Relaxed structures from a DFT study of these cases:
- the N-N pair (interstitial N) in Ru (P63/mmc); 96-site supercell
- interstitial N in Ru (P63/mmc); 96-site supercell

They can include metastable forms, forms that only their symmetry keeps from distorting, and reference structures, such as a clean host or a free molecule. Many lattices were held, and may come from another functional. Learned potentials proposed many of the starting structures, and made any amorphous part.

A supercell with N in place of Ru (1 N and 95 Ru atoms), relaxed in r2SCAN:
96
Lattice="10.8325 0 0 -5.4162 9.3812 0 0 0 12.8055" pbc="T T T"
N 0 1.564 1.067
Ru 2.727 1.567 1.067
Ru 5.416 1.564 1.067
Ru 8.105 1.567 1.067
Ru -1.367 3.924 1.067
Ru 1.367 3.924 1.067
Ru 4.063 3.909 1.067
Ru 6.77 3.909 1.067
Ru -2.708 6.254 1.067
Ru 0 6.258 1.067
Ru 2.708 6.254 1.067
Ru 5.416 6.254 1.067
Ru -4.055 8.581 1.067
Ru -1.351 8.598 1.067
Ru 1.351 8.598 1.067
Ru 4.055 8.581 1.067
Ru 1.335 0.793 3.177
Ru 4.066 0.781 3.2
Ru 6.766 0.781 3.2
Ru 9.498 0.793 3.177
Ru 0 3.105 3.177
Ru 2.704 3.125 3.192
Ru 5.416 3.129 3.207
Ru 8.128 3.125 3.192
Ru -1.355 5.476 3.2
Ru 1.355 5.476 3.2
Ru 4.064 5.472 3.207
Ru 6.769 5.472 3.207
Ru -2.705 7.815 3.2
Ru 0 7.818 3.206
Ru 2.705 7.815 3.2
Ru 5.416 7.822 3.192
Ru 0 1.564 5.322
Ru 2.703 1.56 5.324
Ru 5.416 1.563 5.34
Ru 8.129 1.56 5.324
Ru -1.349 3.906 5.324
Ru 1.349 3.906 5.324
Ru 4.057 3.906 5.337
Ru 6.775 3.906 5.337
Ru -2.708 6.254 5.34
Ru 0 6.252 5.336
Ru 2.708 6.254 5.34
Ru 5.416 6.26 5.337
Ru -4.062 8.605 5.324
Ru -1.356 8.6 5.336
Ru 1.356 8.6 5.336
Ru 4.062 8.605 5.324
Ru 1.355 0.781 7.47
Ru 4.059 0.784 7.47
Ru 6.774 0.784 7.47
Ru 9.477 0.781 7.47
Ru 0 3.129 7.47
Ru 2.702 3.124 7.47
Ru 5.416 3.128 7.47
Ru 8.13 3.124 7.47
Ru -1.355 5.468 7.47
Ru 1.355 5.468 7.47
Ru 4.063 5.472 7.47
Ru 6.769 5.472 7.47
Ru -2.712 7.819 7.47
Ru 0 7.818 7.47
Ru 2.712 7.819 7.47
Ru 5.416 7.825 7.47
Ru 0 1.564 9.618
Ru 2.703 1.56 9.616
Ru 5.416 1.563 9.6
Ru 8.129 1.56 9.616
Ru -1.349 3.906 9.616
Ru 1.349 3.906 9.616
Ru 4.057 3.906 9.603
Ru 6.775 3.906 9.603
Ru -2.708 6.254 9.6
Ru 0 6.252 9.604
Ru 2.708 6.254 9.6
Ru 5.416 6.26 9.603
Ru -4.062 8.605 9.616
Ru -1.356 8.6 9.604
Ru 1.356 8.6 9.604
Ru 4.062 8.605 9.616
Ru 4.066 0.781 11.739
Ru 6.766 0.781 11.739
Ru 2.704 3.125 11.748
Ru 5.416 3.129 11.733
Ru 8.128 3.125 11.748
Ru -1.355 5.476 11.739
Ru 1.355 5.476 11.739
Ru 4.064 5.472 11.733
Ru 6.769 5.472 11.733
Ru -2.705 7.815 11.739
Ru 0 7.818 11.733
Ru 2.705 7.815 11.739
Ru 5.416 7.822 11.748
Ru 1.335 0.793 11.763
Ru 9.498 0.793 11.763
Ru 0 3.105 11.763

A supercell with N in place of Ru (1 N and 95 Ru atoms), relaxed in r2SCAN:
96
Lattice="10.8325 0 0 -5.4162 9.3812 0 0 0 12.8055" pbc="T T T"
N 0 1.564 0.012
Ru 2.732 1.565 1.086
Ru 5.416 1.56 1.067
Ru 8.1 1.565 1.086
Ru -1.367 3.929 1.086
Ru 1.367 3.929 1.086
Ru 4.064 3.91 1.072
Ru 6.768 3.91 1.072
Ru -2.705 6.256 1.067
Ru 0 6.256 1.065
Ru 2.705 6.256 1.067
Ru 5.416 6.252 1.072
Ru -4.051 8.578 1.086
Ru -1.353 8.599 1.065
Ru 1.353 8.599 1.065
Ru 4.051 8.578 1.086
Ru 1.336 0.792 3.206
Ru 4.066 0.779 3.204
Ru 6.767 0.779 3.204
Ru 9.497 0.792 3.206
Ru 0 3.106 3.206
Ru 2.702 3.124 3.192
Ru 5.416 3.129 3.208
Ru 8.13 3.124 3.192
Ru -1.354 5.477 3.204
Ru 1.354 5.477 3.204
Ru 4.063 5.472 3.208
Ru 6.769 5.472 3.208
Ru -2.704 7.816 3.204
Ru 0 7.818 3.201
Ru 2.704 7.816 3.204
Ru 5.416 7.825 3.192
Ru 0 1.564 5.315
Ru 2.707 1.56 5.334
Ru 5.416 1.564 5.339
Ru 8.126 1.56 5.334
Ru -1.351 3.909 5.334
Ru 1.351 3.909 5.334
Ru 4.062 3.909 5.332
Ru 6.771 3.909 5.332
Ru -2.708 6.254 5.339
Ru 0 6.252 5.333
Ru 2.708 6.254 5.339
Ru 5.416 6.255 5.332
Ru -4.06 8.602 5.334
Ru -1.356 8.6 5.333
Ru 1.356 8.6 5.333
Ru 4.06 8.602 5.334
Ru 2.706 3.126 7.447
Ru 8.126 3.126 7.447
Ru 5.416 7.82 7.447
Ru 1.359 0.779 7.462
Ru 4.061 0.781 7.472
Ru 6.772 0.781 7.472
Ru 9.474 0.779 7.462
Ru 0 3.133 7.462
Ru 5.416 3.129 7.471
Ru -1.353 5.471 7.472
Ru 1.353 5.471 7.472
Ru 4.064 5.472 7.471
Ru 6.769 5.472 7.471
Ru -2.709 7.819 7.472
Ru 0 7.818 7.467
Ru 2.709 7.819 7.472
Ru 0 1.564 9.558
Ru 2.709 1.567 9.611
Ru 5.416 1.563 9.601
Ru 8.124 1.567 9.611
Ru -1.358 3.907 9.611
Ru 1.358 3.907 9.611
Ru 4.059 3.907 9.599
Ru 6.774 3.907 9.599
Ru -2.708 6.254 9.601
Ru 0 6.253 9.601
Ru 2.708 6.254 9.601
Ru 5.416 6.258 9.599
Ru -4.065 8.597 9.611
Ru -1.355 8.6 9.601
Ru 1.355 8.6 9.601
Ru 4.065 8.597 9.611
Ru 1.388 0.762 11.732
Ru 4.058 0.782 11.739
Ru 6.774 0.782 11.739
Ru 9.445 0.762 11.732
Ru 5.416 3.128 11.735
Ru 0 3.166 11.732
Ru -1.352 5.469 11.739
Ru 1.352 5.469 11.739
Ru 4.063 5.472 11.735
Ru 6.77 5.472 11.735
Ru -2.71 7.821 11.739
Ru 0 7.818 11.731
Ru 2.71 7.821 11.739
Ru 2.719 3.134 11.752
Ru 8.113 3.134 11.752
Ru 5.416 7.805 11.752

A supercell with N in place of Ru (1 N and 95 Ru atoms), relaxed in r2SCAN:
96
Lattice="10.8325 0 0 -5.4162 9.3812 0 0 0 12.8055" pbc="T T T"
N 0.899 1.044 1.067
Ru 2.76 1.588 1.067
Ru 5.48 1.559 1.067
Ru 8.135 1.557 1.067
Ru -1.343 3.903 1.067
Ru 1.361 3.932 1.067
Ru 4.064 3.895 1.067
Ru 6.773 3.907 1.067
Ru -2.672 6.201 1.067
Ru 0.004 6.258 1.067
Ru 2.711 6.253 1.067
Ru 5.429 6.26 1.067
Ru -4.057 8.542 1.067
Ru -1.326 8.583 1.067
Ru 1.353 8.594 1.067
Ru 4.046 8.582 1.067
Ru 1.294 0.817 3.145
Ru 4.08 0.785 3.197
Ru 6.768 0.777 3.207
Ru 9.473 0.799 3.212
Ru -0.017 3.123 3.212
Ru 2.701 3.144 3.208
Ru 5.419 3.125 3.205
Ru 8.131 3.123 3.197
Ru -1.352 5.477 3.207
Ru 1.356 5.478 3.206
Ru 4.069 5.468 3.2
Ru 6.774 5.471 3.205
Ru -2.702 7.8 3.197
Ru 0 7.818 3.209
Ru 2.704 7.814 3.206
Ru 5.399 7.815 3.208
Ru 0.002 1.563 5.315
Ru 2.7 1.562 5.315
Ru 5.413 1.562 5.338
Ru 8.124 1.559 5.328
Ru -1.35 3.911 5.328
Ru 1.353 3.91 5.336
Ru 4.058 3.909 5.337
Ru 6.772 3.908 5.333
Ru -2.708 6.258 5.338
Ru -0.002 6.255 5.337
Ru 2.709 6.254 5.341
Ru 5.414 6.258 5.337
Ru -4.065 8.607 5.315
Ru -1.358 8.602 5.336
Ru 1.352 8.601 5.337
Ru 4.061 8.599 5.336
Ru 1.351 0.783 7.47
Ru 4.054 0.785 7.47
Ru 6.767 0.786 7.47
Ru 9.479 0.787 7.47
Ru -0.004 3.124 7.47
Ru 2.702 3.121 7.47
Ru 5.416 3.128 7.47
Ru 8.126 3.126 7.47
Ru -1.36 5.473 7.47
Ru 1.353 5.472 7.47
Ru 4.063 5.472 7.47
Ru 6.769 5.472 7.47
Ru -2.715 7.823 7.47
Ru -0.006 7.821 7.47
Ru 2.708 7.819 7.47
Ru 5.418 7.826 7.47
Ru 0.002 1.563 9.624
Ru 2.7 1.562 9.625
Ru 5.413 1.562 9.602
Ru 8.124 1.559 9.611
Ru -1.35 3.911 9.611
Ru 1.353 3.91 9.604
Ru 4.058 3.909 9.603
Ru 6.772 3.908 9.607
Ru -2.708 6.258 9.602
Ru -0.002 6.255 9.602
Ru 2.709 6.254 9.599
Ru 5.414 6.258 9.603
Ru -4.065 8.607 9.625
Ru -1.358 8.602 9.604
Ru 1.352 8.601 9.602
Ru 4.061 8.599 9.604
Ru 4.08 0.785 11.743
Ru 6.768 0.777 11.733
Ru 9.473 0.799 11.728
Ru -0.017 3.123 11.728
Ru 2.701 3.144 11.732
Ru 5.419 3.125 11.735
Ru 8.131 3.123 11.742
Ru -1.352 5.477 11.733
Ru 1.356 5.478 11.734
Ru 4.069 5.468 11.74
Ru 6.774 5.471 11.735
Ru -2.702 7.8 11.743
Ru 0 7.818 11.731
Ru 2.704 7.814 11.734
Ru 5.399 7.815 11.732
Ru 1.294 0.817 11.794

A supercell with interstitial N (1 N and 96 Ru atoms), relaxed in r2SCAN:
97
Lattice="10.8325 0 0 -5.4162 9.3812 0 0 0 12.8055" pbc="T T T"
Ru 5.315 1.505 1.033
Ru 8.226 1.505 1.033
Ru -1.318 3.929 1.041
Ru 4.027 3.929 1.041
Ru 6.77 4.026 1.033
Ru 1.354 8.558 1.041
Ru -0.011 1.559 1.066
Ru 2.719 1.559 1.066
Ru 1.354 3.903 1.068
Ru -2.718 6.247 1.066
Ru 5.426 6.247 1.066
Ru -0.005 6.257 1.068
Ru 2.713 6.257 1.068
Ru -4.062 8.599 1.063
Ru -1.353 8.611 1.066
Ru 4.061 8.611 1.066
N 6.77 2.345 2.134
Ru 6.77 0.665 3.235
Ru 1.354 0.787 3.2
Ru 4.027 0.761 3.228
Ru 9.514 0.761 3.228
Ru -0.011 3.132 3.203
Ru 2.719 3.132 3.203
Ru 5.315 3.186 3.235
Ru 8.226 3.186 3.235
Ru -1.355 5.461 3.203
Ru 1.354 5.472 3.205
Ru 4.063 5.461 3.203
Ru 6.77 5.513 3.228
Ru -2.703 7.815 3.2
Ru 0.01 7.825 3.203
Ru 2.699 7.825 3.203
Ru 5.412 7.815 3.2
Ru 0.005 1.562 5.343
Ru 2.703 1.562 5.343
Ru 1.354 3.907 5.338
Ru -2.707 6.259 5.343
Ru -0.002 6.255 5.338
Ru 2.71 6.255 5.338
Ru 5.415 6.259 5.343
Ru -4.062 8.599 5.329
Ru -1.358 8.596 5.343
Ru 4.066 8.596 5.343
Ru 5.411 1.561 5.352
Ru 8.129 1.561 5.352
Ru -1.343 3.915 5.361
Ru 4.052 3.915 5.361
Ru 6.77 3.914 5.352
Ru 1.354 8.587 5.361
Ru 1.354 0.778 7.47
Ru 4.059 0.78 7.471
Ru 6.77 0.78 7.471
Ru 9.481 0.78 7.471
Ru 0.004 3.128 7.473
Ru 2.705 3.128 7.473
Ru 5.415 3.128 7.471
Ru 8.126 3.128 7.471
Ru -1.352 5.475 7.473
Ru 1.354 5.472 7.467
Ru 4.06 5.475 7.473
Ru 6.77 5.476 7.471
Ru -2.711 7.819 7.47
Ru -0.001 7.814 7.473
Ru 2.709 7.814 7.473
Ru 5.419 7.819 7.47
Ru 0.004 1.563 9.601
Ru 2.705 1.563 9.601
Ru 5.415 1.563 9.603
Ru 8.126 1.563 9.603
Ru -1.351 3.911 9.603
Ru 1.354 3.912 9.604
Ru 4.059 3.911 9.603
Ru 6.77 3.911 9.603
Ru -2.707 6.258 9.601
Ru 0.003 6.252 9.604
Ru 2.705 6.252 9.604
Ru 5.415 6.258 9.601
Ru -4.062 8.599 9.607
Ru -1.357 8.597 9.601
Ru 1.354 8.596 9.603
Ru 4.065 8.597 9.601
Ru 1.354 0.784 11.736
Ru 4.052 0.776 11.713
Ru 6.77 0.776 11.722
Ru 9.489 0.776 11.713
Ru 0.005 3.128 11.731
Ru 2.703 3.128 11.731
Ru 5.411 3.13 11.722
Ru 8.129 3.13 11.722
Ru -1.35 5.476 11.731
Ru 1.354 5.472 11.745
Ru 4.058 5.476 11.731
Ru 6.77 5.485 11.713
Ru -2.706 7.817 11.736
Ru -0.001 7.812 11.731
Ru 2.71 7.812 11.731
Ru 5.414 7.817 11.736

A supercell with interstitial N (1 N and 96 Ru atoms), relaxed in r2SCAN:
97
Lattice="10.8325 0 0 -5.4162 9.3812 0 0 0 12.8055" pbc="T T T"
Ru -0.007 1.567 1.06
Ru 2.715 1.567 1.06
Ru 5.423 1.567 1.064
Ru 8.118 1.567 1.064
Ru -1.36 3.913 1.064
Ru 1.354 3.916 1.056
Ru 4.068 3.913 1.064
Ru 6.77 3.909 1.06
Ru -2.708 6.247 1.064
Ru 5.416 6.247 1.064
Ru 0 6.254 1.066
Ru 2.708 6.254 1.066
Ru -4.062 8.592 1.06
Ru -1.348 8.596 1.056
Ru 1.354 8.599 1.066
Ru 4.056 8.596 1.056
Ru 1.354 0.782 3.152
Ru 4.088 0.769 3.172
Ru 6.77 0.783 3.198
Ru 9.453 0.769 3.172
Ru 5.422 3.131 3.196
Ru 8.118 3.131 3.196
Ru -0.001 3.156 3.172
Ru 2.709 3.156 3.172
Ru -1.355 5.472 3.198
Ru 1.354 5.473 3.192
Ru 4.063 5.472 3.198
Ru 6.77 5.465 3.196
Ru -2.684 7.802 3.172
Ru 0 7.817 3.192
Ru 2.708 7.817 3.192
Ru 5.392 7.802 3.172
Ru -0.135 1.641 5.213
Ru 2.843 1.641 5.213
Ru -4.062 8.444 5.213
Ru 5.42 1.554 5.335
Ru 8.121 1.554 5.335
Ru -1.348 3.917 5.335
Ru 1.354 3.923 5.33
Ru 4.056 3.917 5.335
Ru 6.77 3.909 5.337
Ru -2.698 6.256 5.335
Ru -0.002 6.253 5.336
Ru 2.71 6.253 5.336
Ru 5.406 6.256 5.335
Ru -1.342 8.592 5.33
Ru 1.354 8.601 5.336
Ru 4.05 8.592 5.33
N 1.354 0.782 5.966
Ru 4.075 0.784 7.494
Ru 6.77 0.785 7.471
Ru 9.466 0.784 7.494
Ru -0.008 3.137 7.494
Ru 2.716 3.137 7.494
Ru 5.411 3.124 7.465
Ru 8.129 3.124 7.465
Ru -1.357 5.471 7.471
Ru 1.354 5.468 7.468
Ru 4.065 5.471 7.471
Ru 6.77 5.478 7.465
Ru -2.704 7.806 7.494
Ru -0.004 7.82 7.468
Ru 2.712 7.82 7.468
Ru 5.412 7.806 7.494
Ru 1.354 0.782 7.806
Ru 5.418 1.562 9.606
Ru 8.123 1.562 9.606
Ru -1.354 3.911 9.606
Ru 1.354 3.918 9.615
Ru 4.062 3.911 9.606
Ru 6.77 3.909 9.594
Ru -2.706 6.253 9.606
Ru 0.002 6.255 9.6
Ru 2.706 6.255 9.6
Ru 5.414 6.253 9.606
Ru -1.346 8.595 9.615
Ru 1.354 8.597 9.6
Ru 4.054 8.595 9.615
Ru -0.055 1.595 9.677
Ru 2.763 1.595 9.677
Ru -4.062 8.536 9.677
Ru 1.354 0.782 11.74
Ru 4.076 0.778 11.749
Ru 6.77 0.782 11.739
Ru 9.465 0.778 11.749
Ru -0.003 3.141 11.749
Ru 2.712 3.141 11.749
Ru 5.418 3.128 11.731
Ru 8.123 3.128 11.731
Ru -1.354 5.472 11.739
Ru 1.354 5.477 11.739
Ru 4.062 5.472 11.739
Ru 6.77 5.47 11.731
Ru -2.698 7.808 11.749
Ru 0.004 7.815 11.739
Ru 2.704 7.815 11.739
Ru 5.406 7.808 11.749

A supercell with interstitial N and interstitial N (2 N and 96 Ru atoms), relaxed in r2SCAN:
98
Lattice="10.8325 0 0 -5.4162 9.3812 0 0 0 12.8055" pbc="T T T"
Ru 5.312 1.503 1.067
Ru 8.229 1.503 1.067
Ru -0.013 1.559 1.067
Ru 2.721 1.559 1.067
Ru -1.293 3.944 1.067
Ru 1.354 3.901 1.067
Ru 4.001 3.944 1.067
Ru 6.77 4.029 1.067
Ru -2.718 6.245 1.067
Ru 5.426 6.245 1.067
Ru -0.007 6.258 1.067
Ru 2.715 6.258 1.067
Ru 1.354 8.529 1.067
Ru -4.062 8.599 1.067
Ru -1.352 8.612 1.067
Ru 4.06 8.612 1.067
N 6.77 2.345 2.356
Ru 1.354 0.788 3.2
Ru 4.022 0.758 3.226
Ru 9.519 0.758 3.226
Ru 0 3.133 3.209
Ru 2.708 3.133 3.209
Ru -1.349 5.47 3.209
Ru 1.354 5.472 3.198
Ru 4.057 5.47 3.209
Ru 6.77 5.519 3.226
Ru -2.703 7.815 3.2
Ru 0.005 7.814 3.209
Ru 2.703 7.814 3.209
Ru 5.411 7.815 3.2
Ru 6.77 0.619 3.251
Ru 5.276 3.208 3.251
Ru 8.265 3.208 3.251
Ru 0.005 1.559 5.343
Ru 2.703 1.559 5.343
Ru 1.354 3.911 5.339
Ru -2.709 6.261 5.343
Ru 0.002 6.253 5.339
Ru 2.706 6.253 5.339
Ru 5.418 6.261 5.343
Ru -4.062 8.599 5.328
Ru -1.36 8.597 5.343
Ru 4.069 8.597 5.343
Ru 5.413 1.561 5.357
Ru 8.128 1.561 5.357
Ru -1.338 3.918 5.373
Ru 4.046 3.918 5.373
Ru 6.77 3.913 5.357
Ru 1.354 8.58 5.373
Ru 1.354 0.777 7.47
Ru 4.055 0.778 7.47
Ru 6.77 0.78 7.47
Ru 9.486 0.778 7.47
Ru 0.012 3.125 7.47
Ru 2.696 3.125 7.47
Ru 5.415 3.128 7.47
Ru 8.126 3.128 7.47
Ru -1.35 5.484 7.47
Ru 1.354 5.472 7.47
Ru 4.058 5.484 7.47
Ru 6.77 5.481 7.47
Ru -2.712 7.82 7.47
Ru -0.008 7.808 7.47
Ru 2.716 7.808 7.47
Ru 5.42 7.82 7.47
Ru 0.005 1.559 9.596
Ru 2.703 1.559 9.596
Ru 5.413 1.561 9.583
Ru 8.128 1.561 9.583
Ru -1.338 3.918 9.567
Ru 1.354 3.911 9.601
Ru 4.046 3.918 9.567
Ru 6.77 3.913 9.583
Ru -2.709 6.261 9.596
Ru 0.002 6.253 9.601
Ru 2.706 6.253 9.601
Ru 5.418 6.261 9.596
Ru -4.062 8.599 9.612
Ru -1.36 8.597 9.596
Ru 1.354 8.58 9.567
Ru 4.069 8.597 9.596
Ru 6.77 0.619 11.689
Ru 1.354 0.788 11.74
Ru 4.022 0.758 11.714
Ru 9.519 0.758 11.714
Ru 0 3.133 11.73
Ru 2.708 3.133 11.73
Ru 5.276 3.208 11.689
Ru 8.265 3.208 11.689
Ru -1.349 5.47 11.73
Ru 1.354 5.472 11.742
Ru 4.057 5.47 11.73
Ru 6.77 5.519 11.714
Ru -2.703 7.815 11.74
Ru 0.005 7.814 11.73
Ru 2.703 7.814 11.73
Ru 5.411 7.815 11.74
N 6.77 2.345 12.584

A supercell with interstitial N and interstitial N (2 N and 96 Ru atoms), relaxed in r2SCAN:
98
Lattice="10.8325 0 0 -5.4162 9.3812 0 0 0 12.8055" pbc="T T T"
Ru 5.234 1.669 0.918
Ru 8.225 1.524 1.025
Ru 2.663 1.583 1.033
Ru 4.023 3.938 1.033
Ru 6.741 3.988 1.017
Ru 1.439 8.532 1.025
Ru -1.437 8.585 1.017
Ru -0.019 1.556 1.067
Ru -1.336 3.93 1.051
Ru 1.348 3.912 1.069
Ru -0.009 6.228 1.051
Ru 5.421 6.245 1.062
Ru -2.716 6.258 1.066
Ru 2.705 6.275 1.067
Ru -4.052 8.6 1.062
Ru 4.048 8.608 1.066
N 5.447 0.053 2.134
N 6.74 2.292 2.134
Ru 1.373 0.79 3.201
Ru 3.961 0.821 3.244
Ru 9.523 0.762 3.235
Ru -0.011 3.127 3.206
Ru 2.722 3.119 3.203
Ru 5.332 3.195 3.244
Ru -1.347 5.468 3.202
Ru 1.349 5.482 3.206
Ru 4.065 5.452 3.201
Ru 6.779 5.498 3.217
Ru -2.726 7.797 3.217
Ru 2.748 7.789 3.235
Ru 5.423 7.814 3.2
Ru 8.207 3.141 3.252
Ru 0.029 7.739 3.252
Ru 6.953 0.676 3.351
Ru 1.357 3.907 5.335
Ru 6.774 3.912 5.349
Ru -2.705 6.252 5.343
Ru 5.42 6.255 5.334
Ru -4.061 8.596 5.334
Ru -1.355 8.595 5.349
Ru 0.015 1.559 5.35
Ru 2.703 1.568 5.364
Ru 5.423 1.56 5.372
Ru 8.165 1.572 5.406
Ru -1.344 3.916 5.367
Ru 4.056 3.911 5.364
Ru -0.001 6.242 5.367
Ru 2.72 6.243 5.35
Ru 1.367 8.56 5.406
Ru 4.082 8.588 5.356
Ru 1.353 0.777 7.47
Ru 4.06 0.778 7.472
Ru 6.775 0.779 7.476
Ru 9.495 0.775 7.485
Ru 0.006 3.127 7.472
Ru 2.701 3.131 7.473
Ru 5.418 3.131 7.472
Ru 8.128 3.136 7.486
Ru -1.352 5.471 7.479
Ru 1.357 5.467 7.472
Ru 4.065 5.475 7.47
Ru 6.771 5.476 7.468
Ru -2.711 7.815 7.468
Ru -0.006 7.81 7.486
Ru 2.723 7.806 7.485
Ru 5.422 7.814 7.473
Ru 0.001 1.568 9.604
Ru 2.691 1.57 9.589
Ru 5.411 1.566 9.598
Ru 8.127 1.567 9.602
Ru -1.351 3.911 9.606
Ru 1.348 3.912 9.601
Ru 4.048 3.92 9.589
Ru 6.776 3.916 9.588
Ru -2.71 6.255 9.595
Ru 0 6.25 9.606
Ru 2.705 6.251 9.604
Ru 5.413 6.259 9.602
Ru -4.068 8.599 9.602
Ru -1.358 8.591 9.588
Ru 1.352 8.596 9.602
Ru 4.069 8.595 9.601
Ru 1.339 0.787 11.724
Ru 4.022 0.773 11.668
Ru 6.763 0.786 11.702
Ru 9.483 0.777 11.71
Ru -0.002 3.131 11.74
Ru 2.689 3.138 11.718
Ru 8.126 3.131 11.725
Ru 5.403 3.166 11.668
Ru -1.357 5.474 11.731
Ru 1.35 5.472 11.74
Ru 4.05 5.483 11.724
Ru 6.771 5.485 11.707
Ru -2.718 7.811 11.707
Ru -0.003 7.814 11.725
Ru 2.715 7.816 11.71
Ru 5.414 7.819 11.739

A supercell with interstitial N and interstitial N (2 N and 96 Ru atoms), relaxed in r2SCAN:
98
Lattice="10.8325 0 0 -5.4162 9.3812 0 0 0 12.8055" pbc="T T T"
Ru 5.3 1.498 1.016
Ru 8.249 1.513 1
Ru 2.706 1.562 1.045
Ru -1.323 3.93 1.044
Ru 4.024 3.934 1.033
Ru 6.779 4.045 1.019
Ru -0.008 6.245 1.042
Ru 1.362 8.556 1.025
Ru -0.008 1.558 1.063
Ru 1.355 3.904 1.067
Ru -2.721 6.245 1.059
Ru 5.422 6.247 1.071
Ru 2.716 6.254 1.059
Ru -4.068 8.599 1.057
Ru -1.358 8.609 1.051
Ru 4.066 8.612 1.061
N 6.762 2.345 2.054
Ru 6.855 0.733 3.201
Ru 1.358 0.794 3.201
Ru 3.941 0.812 3.206
Ru 9.505 0.764 3.229
Ru -0.012 3.131 3.2
Ru 2.722 3.119 3.201
Ru 5.33 3.217 3.197
Ru 8.211 3.156 3.241
Ru -1.349 5.47 3.201
Ru 1.345 5.481 3.203
Ru 4.054 5.463 3.202
Ru 6.773 5.506 3.23
Ru 0.018 7.728 3.162
Ru -2.736 7.799 3.173
Ru 2.737 7.804 3.174
Ru 5.413 7.819 3.201
N 5.413 0.007 4.349
Ru 0.004 1.556 5.344
Ru 1.359 3.91 5.335
Ru -2.706 6.27 5.343
Ru 2.709 6.264 5.34
Ru 5.414 6.259 5.346
Ru -4.053 8.597 5.332
Ru 4.053 8.59 5.342
Ru 2.667 1.584 5.37
Ru 8.166 1.578 5.377
Ru 5.415 1.697 5.386
Ru -1.35 3.92 5.361
Ru 4.063 3.911 5.357
Ru 6.76 3.908 5.351
Ru -0.003 6.217 5.359
Ru -1.467 8.523 5.384
Ru 1.46 8.516 5.403
Ru 1.348 0.781 7.478
Ru 4.055 0.782 7.492
Ru 6.774 0.782 7.489
Ru 9.488 0.78 7.482
Ru 0.004 3.128 7.466
Ru 2.701 3.133 7.479
Ru 5.416 3.143 7.501
Ru 8.128 3.132 7.477
Ru -1.353 5.47 7.482
Ru 1.355 5.467 7.474
Ru 4.059 5.474 7.475
Ru 6.771 5.473 7.474
Ru -2.722 7.812 7.498
Ru -0.001 7.808 7.494
Ru 2.723 7.806 7.507
Ru 5.418 7.821 7.472
Ru 0.006 1.567 9.6
Ru 2.699 1.566 9.6
Ru 5.415 1.565 9.604
Ru 8.13 1.565 9.602
Ru -1.348 3.909 9.603
Ru 1.352 3.91 9.604
Ru 4.056 3.916 9.608
Ru 6.773 3.915 9.607
Ru 0.003 6.249 9.605
Ru 2.708 6.247 9.608
Ru -2.708 6.254 9.604
Ru 5.415 6.258 9.597
Ru -4.067 8.599 9.611
Ru -1.358 8.594 9.601
Ru 1.355 8.594 9.606
Ru 4.07 8.595 9.604
Ru 1.351 0.784 11.733
Ru 4.049 0.774 11.707
Ru 6.772 0.778 11.719
Ru 9.496 0.775 11.702
Ru 0.005 3.129 11.734
Ru 2.7 3.13 11.729
Ru 5.412 3.133 11.717
Ru 8.132 3.133 11.714
Ru -1.351 5.473 11.726
Ru 1.355 5.468 11.742
Ru 4.06 5.478 11.73
Ru 6.768 5.487 11.71
Ru -2.709 7.816 11.735
Ru -0.002 7.812 11.731
Ru 2.714 7.81 11.726
Ru 5.414 7.814 11.736

A supercell with interstitial N and interstitial N (2 N and 96 Ru atoms), relaxed in r2SCAN:
98
Lattice="10.8325 0 0 -5.4162 9.3812 0 0 0 12.8055" pbc="T T T"
Ru 5.315 1.505 1.049
Ru 8.226 1.505 1.049
Ru 6.77 4.026 1.049
Ru -0.005 1.558 1.073
Ru 2.713 1.558 1.073
Ru -1.307 3.936 1.063
Ru 1.354 3.902 1.07
Ru 4.015 3.936 1.063
Ru -2.715 6.253 1.073
Ru -0.006 6.257 1.07
Ru 2.714 6.257 1.07
Ru 5.424 6.253 1.073
Ru 1.354 8.545 1.063
Ru -4.062 8.599 1.059
Ru -1.357 8.606 1.073
Ru 4.065 8.606 1.073
N 6.77 2.345 2.156
Ru 6.77 0.656 3.233
Ru 1.354 0.784 3.201
Ru 4.022 0.759 3.23
Ru 9.518 0.759 3.23
Ru -0.006 3.132 3.207
Ru 2.714 3.132 3.207
Ru 5.308 3.19 3.233
Ru 8.233 3.19 3.233
Ru -1.353 5.464 3.207
Ru 1.354 5.472 3.204
Ru 4.061 5.464 3.207
Ru 6.77 5.519 3.23
Ru -2.706 7.817 3.201
Ru 0.008 7.82 3.207
Ru 2.701 7.82 3.207
Ru 5.415 7.817 3.201
Ru 0.009 1.561 5.34
Ru 2.699 1.561 5.34
Ru 5.413 1.561 5.349
Ru 8.128 1.561 5.349
Ru 1.354 3.91 5.338
Ru 6.77 3.913 5.349
Ru -2.706 6.263 5.34
Ru 0.001 6.254 5.338
Ru 2.707 6.254 5.338
Ru 5.414 6.263 5.34
Ru -4.062 8.599 5.334
Ru -1.361 8.593 5.34
Ru 4.069 8.593 5.34
Ru -1.341 3.916 5.36
Ru 4.049 3.916 5.36
Ru 1.354 8.585 5.36
Ru 4.049 0.774 7.445
Ru 9.491 0.774 7.445
Ru 6.77 5.487 7.445
Ru 1.354 0.781 7.468
Ru 6.77 0.778 7.456
Ru 0.009 3.13 7.465
Ru 2.699 3.13 7.465
Ru 5.413 3.129 7.456
Ru 8.128 3.129 7.456
Ru -1.347 5.479 7.465
Ru 1.354 5.472 7.472
Ru 4.055 5.479 7.465
Ru -2.709 7.818 7.468
Ru -0.002 7.809 7.465
Ru 2.71 7.809 7.465
Ru 5.417 7.818 7.468
Ru 5.308 1.501 9.572
Ru 8.233 1.501 9.572
Ru -0.006 1.558 9.598
Ru 2.714 1.558 9.598
Ru -1.314 3.932 9.576
Ru 1.354 3.907 9.605
Ru 4.022 3.932 9.576
Ru 6.77 4.034 9.572
Ru -2.716 6.251 9.598
Ru -0.002 6.255 9.605
Ru 2.71 6.255 9.605
Ru 5.424 6.251 9.598
Ru -4.062 8.599 9.602
Ru -1.355 8.607 9.598
Ru 1.354 8.553 9.576
Ru 4.064 8.607 9.598
N 6.77 2.345 10.65
Ru 1.354 0.788 11.735
Ru 4.015 0.754 11.742
Ru 9.526 0.754 11.742
Ru -0.005 3.133 11.732
Ru 2.713 3.133 11.732
Ru -1.351 5.466 11.732
Ru 1.354 5.472 11.747
Ru 4.059 5.466 11.732
Ru 6.77 5.527 11.742
Ru -2.702 7.814 11.735
Ru 0.007 7.819 11.732
Ru 2.701 7.819 11.732
Ru 5.41 7.814 11.735
Ru 6.77 0.664 11.756
Ru 5.315 3.186 11.756
Ru 8.226 3.186 11.756
